Relaxed structures: Pnma NiGe(101) on P-6m2 InSe(0001)

2 cells of NiGe(101) on 4 of InSe(0001), with [010] along [1-100]; the film is strained by +2.6% and +1.8% in the plane and −1.3% along its normal. The learned potential PET-MAD placed the film on the substrate, for up to three pairs of terminations. DFT then relaxed up to 6 Å on each side of the interface, with the rest of the substrate held and the rest of the film rigid, and the same atoms of each slab alone.

The interface (24 Ge, 32 In, 24 Ni and 32 Se atoms), relaxed in r2SCAN+rVV10:
112
Lattice="0 6.9732 0 -8.0519 0 0 0 0 56" pbc="T T F"
Se -8.047 0.007 6.571
Se -4.021 0.007 6.571
Se -6.034 3.493 6.571
Se -2.008 3.493 6.571
In -8.047 2.331 7.843
In -4.021 2.331 7.843
In -6.034 5.817 7.843
In -2.008 5.817 7.843
In -4.026 2.324 10.632
In 0 2.324 10.632
In -6.039 5.811 10.632
In -2.013 5.811 10.632
Se -4.026 0 11.9
Se 0 0 11.9
Se -6.039 3.487 11.9
Se -2.013 3.487 11.9
Se -6.039 1.162 15.022
Se -2.013 1.162 15.022
Se -4.026 4.649 15.022
Se 0 4.649 15.022
In -4.026 0 16.29
In 0 0 16.29
In -6.039 3.487 16.29
In -2.013 3.487 16.29
In -4.026 0 19.078
In 0 0 19.078
In -6.039 3.487 19.078
In -2.013 3.487 19.078
Se -6.039 1.162 20.345
Se -2.013 1.162 20.345
Se -4.026 4.649 20.345
Se 0 4.649 20.345
Se -4.026 0 23.467
Se 0 0 23.467
Se -6.039 3.487 23.467
Se -2.013 3.487 23.467
In -4.026 2.324 24.735
In 0 2.324 24.735
In -6.039 5.811 24.735
In -2.013 5.811 24.735
In -4.026 2.324 27.523
In 0 2.324 27.523
In -6.039 5.811 27.523
In -2.013 5.811 27.523
Se -4.026 0 28.791
Se 0 0 28.791
Se -6.039 3.487 28.791
Se -2.013 3.487 28.791
Se -6.039 1.162 31.912
Se -2.013 1.162 31.912
Se -4.026 4.649 31.912
Se 0 4.649 31.912
In -6.036 3.502 33.148
In -4.04 0.004 33.194
In -0.009 0.005 33.158
In -2.001 3.485 33.204
In -5.92 3.569 35.911
In -0.179 6.944 35.932
In -4.295 0.01 36.019
In -1.639 3.391 36.017
Se -3.747 4.549 37.145
Se -2.229 1.047 37.281
Se -6.386 1.363 37.277
Se -7.743 4.808 37.423
Ni -3.086 0.755 39.523
Ni -7.075 2.415 39.465
Ni -3.178 4.285 39.502
Ni -7.18 5.848 39.484
Ge -4.837 6.058 39.58
Ge -4.722 2.479 39.66
Ge -1.462 2.535 40.016
Ge -1.519 5.958 40.079
Ge -7.502 0.687 40.92
Ge -7.46 4.149 40.992
Ge -4.211 4.245 41.649
Ge -4.179 0.713 41.673
Ni -1.816 0.77 41.756
Ni -5.879 2.433 41.777
Ni -1.838 4.22 41.771
Ni -5.909 5.956 41.776
Ni -3.575 2.479 43.22
Ni -3.561 5.951 43.234
Ni -7.567 0.733 43.251
Ge -1.201 2.482 43.33
Ni -7.569 4.222 43.291
Ge -1.197 5.976 43.314
Ge -5.995 2.472 44.053
Ge -5.997 5.97 44.055
Ge -3.839 0.73 44.829
Ge -3.839 4.216 44.829
Ni -6.263 0.731 45.629
Ge -0.573 0.731 45.552
Ni -2.266 2.475 45.564
Ni -6.263 4.218 45.629
Ge -0.573 4.218 45.552
Ni -2.266 5.961 45.564
Ni -4.038 0.731 47.113
Ni -0.032 2.476 47.102
Ni -4.038 4.217 47.113
Ni -0.032 5.962 47.102
Ge -5.682 2.473 47.224
Ge -5.682 5.96 47.224
Ge -2.416 2.475 47.877
Ge -2.416 5.962 47.877
Ge -0.318 0.732 48.889
Ge -0.318 4.219 48.889
Ni -2.684 0.733 49.322
Ni -6.699 2.475 49.288
Ni -2.684 4.219 49.322
Ni -6.699 5.962 49.288
Ge -5.05 0.734 49.444
Ge -5.05 4.22 49.444

The strained slab of Pnma NiGe(101) alone (24 Ge and 24 Ni atoms), relaxed in r2SCAN+rVV10:
48
Lattice="0 6.9732 0 -8.0519 0 0 0 0 23.04" pbc="T T F"
Ge -4.914 2.532 6.52
Ge -4.914 6.019 6.52
Ni -7.265 2.532 6.643
Ni -7.265 6.019 6.643
Ni -3.272 0.789 6.661
Ni -3.272 4.275 6.661
Ge -1.599 2.532 7.11
Ge -1.599 6.019 7.11
Ge -7.572 0.789 8.066
Ge -7.572 4.275 8.066
Ge -4.279 0.789 8.743
Ge -4.279 4.275 8.743
Ni -1.906 0.789 8.864
Ni -5.924 2.532 8.854
Ni -1.906 4.276 8.864
Ni -5.924 6.019 8.854
Ni -3.626 2.532 10.32
Ni -3.626 6.018 10.32
Ni -7.618 0.789 10.384
Ge -1.256 2.532 10.419
Ni -7.618 4.276 10.384
Ge -1.256 6.019 10.419
Ge -6.056 2.532 11.133
Ge -6.056 6.019 11.133
Ge -3.89 0.788 11.919
Ge -3.89 4.275 11.919
Ge -0.624 0.789 12.642
Ge -0.624 4.276 12.642
Ni -6.314 0.789 12.719
Ni -2.317 2.533 12.654
Ni -6.314 4.276 12.719
Ni -2.317 6.02 12.654
Ni -4.09 0.789 14.203
Ni -0.083 2.534 14.192
Ni -4.09 4.276 14.203
Ni -0.083 6.021 14.192
Ge -5.733 2.532 14.314
Ge -5.733 6.018 14.314
Ge -2.467 2.534 14.966
Ge -2.467 6.02 14.966
Ge -0.369 0.79 15.979
Ge -0.369 4.277 15.979
Ni -2.735 0.791 16.412
Ni -6.75 2.534 16.378
Ni -2.735 4.278 16.412
Ni -6.75 6.02 16.378
Ge -5.101 0.792 16.533
Ge -5.101 4.279 16.533

The interface (24 Ge, 32 In, 24 Ni and 32 Se atoms), relaxed in r2SCAN+rVV10:
112
Lattice="0 6.9732 0 -8.0519 0 0 0 0 57.6" pbc="T T F"
Se -8.047 0.007 7.019
Se -4.021 0.007 7.019
Se -6.034 3.493 7.019
Se -2.008 3.493 7.019
In -8.047 2.331 8.29
In -4.021 2.331 8.29
In -6.034 5.817 8.29
In -2.008 5.817 8.29
In -4.026 2.324 11.08
In 0 2.324 11.08
In -6.039 5.811 11.08
In -2.013 5.811 11.08
Se -4.026 0 12.348
Se 0 0 12.348
Se -6.039 3.487 12.348
Se -2.013 3.487 12.348
Se -6.039 1.162 15.469
Se -2.013 1.162 15.469
Se -4.026 4.649 15.469
Se 0 4.649 15.469
In -4.026 0 16.737
In 0 0 16.737
In -6.039 3.487 16.737
In -2.013 3.487 16.737
In -4.026 0 19.525
In 0 0 19.525
In -6.039 3.487 19.525
In -2.013 3.487 19.525
Se -6.039 1.162 20.793
Se -2.013 1.162 20.793
Se -4.026 4.649 20.793
Se 0 4.649 20.793
Se -4.026 0 23.915
Se 0 0 23.915
Se -6.039 3.487 23.915
Se -2.013 3.487 23.915
In -4.026 2.324 25.182
In 0 2.324 25.182
In -6.039 5.811 25.182
In -2.013 5.811 25.182
In -4.026 2.324 27.971
In 0 2.324 27.971
In -6.039 5.811 27.971
In -2.013 5.811 27.971
Se -4.026 0 29.238
Se 0 0 29.238
Se -6.039 3.487 29.238
Se -2.013 3.487 29.238
Se -6.039 1.162 32.36
Se -2.013 1.162 32.36
Se -4.026 4.649 32.36
Se 0 4.649 32.36
In -8.048 0.002 33.631
In -4.029 0.017 33.608
In -6.046 3.479 33.605
In -2.003 3.485 33.593
In -1.917 3.464 36.344
In -8.013 0.022 36.425
In -4.022 0.111 36.378
In -6.071 3.445 36.37
Se -3.99 4.663 37.438
Se -1.983 1.189 37.688
Se -8.02 4.657 37.678
Se -6.025 1.189 37.757
Ge -3.736 6.23 40.222
Ge -4.113 3.575 40.442
Ge -0.039 5.662 40.767
Ge -0.487 2.277 40.874
Ni -1.757 0.197 40.981
Ni -1.918 4.233 41.035
Ni -5.815 5.513 41.108
Ni -6.077 2.405 41.189
Ge -5.293 0.51 42.428
Ni -7.628 0.558 42.388
Ni -3.642 2.276 42.503
Ni -7.694 3.975 42.468
Ni -3.612 5.679 42.575
Ge -5.351 3.979 42.771
Ge -2.054 0.491 43.202
Ge -1.991 3.958 43.275
Ge -7.929 5.771 44.043
Ge -7.92 2.216 44.071
Ge -4.644 2.203 44.745
Ni -6.326 0.484 44.826
Ni -2.276 2.206 44.847
Ge -4.646 5.737 44.766
Ni -2.271 5.729 44.85
Ni -6.368 3.981 44.875
Ni -4.022 0.483 46.316
Ni -4.022 3.97 46.316
Ge -1.649 0.481 46.438
Ni -8.023 2.226 46.398
Ge -1.649 3.968 46.438
Ni -8.023 5.713 46.398
Ge -6.445 0.483 47.142
Ge -6.445 3.97 47.142
Ge -4.289 2.227 47.936
Ge -4.289 5.714 47.936
Ni -2.717 0.485 48.611
Ni -2.717 3.971 48.611
Ge -1.02 2.226 48.657
Ge -1.02 5.713 48.657
Ni -6.677 2.227 48.769
Ni -6.677 5.713 48.769
Ni -0.321 0.483 50.023
Ni -0.321 3.97 50.023
Ni -4.285 2.224 50.217
Ni -4.285 5.711 50.217
Ge -5.986 0.482 50.31
Ge -5.986 3.968 50.31
Ge -2.605 0.481 50.931
Ge -2.605 3.967 50.931

The strained slab of Pnma NiGe(101) alone (24 Ge and 24 Ni atoms), relaxed in r2SCAN+rVV10:
48
Lattice="0 6.9732 0 -8.0519 0 0 0 0 24" pbc="T T F"
Ge -3.743 6.288 6.61
Ge -4.161 3.674 6.873
Ge -0.074 5.732 7.203
Ge -0.535 2.328 7.341
Ni -1.796 0.253 7.451
Ni -1.947 4.3 7.475
Ni -5.847 5.609 7.526
Ni -6.121 2.494 7.683
Ni -7.665 0.623 8.852
Ge -5.325 0.587 8.865
Ni -7.744 4.056 8.929
Ni -3.698 2.387 8.956
Ni -3.654 5.763 8.992
Ge -5.402 4.094 9.216
Ge -2.12 0.578 9.657
Ge -2.037 4.045 9.719
Ge -7.967 2.293 10.524
Ge -7.983 5.852 10.498
Ge -4.704 2.292 11.192
Ge -4.699 5.821 11.205
Ni -6.38 0.567 11.277
Ni -2.335 2.295 11.294
Ni -6.426 4.069 11.324
Ni -2.331 5.813 11.296
Ni -4.098 0.57 12.765
Ni -0.048 2.314 12.848
Ni -4.098 4.057 12.765
Ni -0.048 5.8 12.848
Ge -1.725 0.569 12.888
Ge -1.725 4.055 12.888
Ge -6.521 0.57 13.591
Ge -6.521 4.057 13.591
Ge -4.365 2.314 14.386
Ge -4.365 5.801 14.386
Ni -2.793 0.572 15.061
Ge -1.096 2.314 15.106
Ni -2.793 4.058 15.061
Ge -1.096 5.8 15.106
Ni -6.753 2.314 15.219
Ni -6.753 5.801 15.219
Ni -0.397 0.57 16.473
Ni -0.397 4.057 16.473
Ni -4.362 2.312 16.666
Ni -4.362 5.798 16.666
Ge -6.062 0.569 16.76
Ge -6.062 4.056 16.76
Ge -2.681 0.568 17.38
Ge -2.681 4.055 17.38
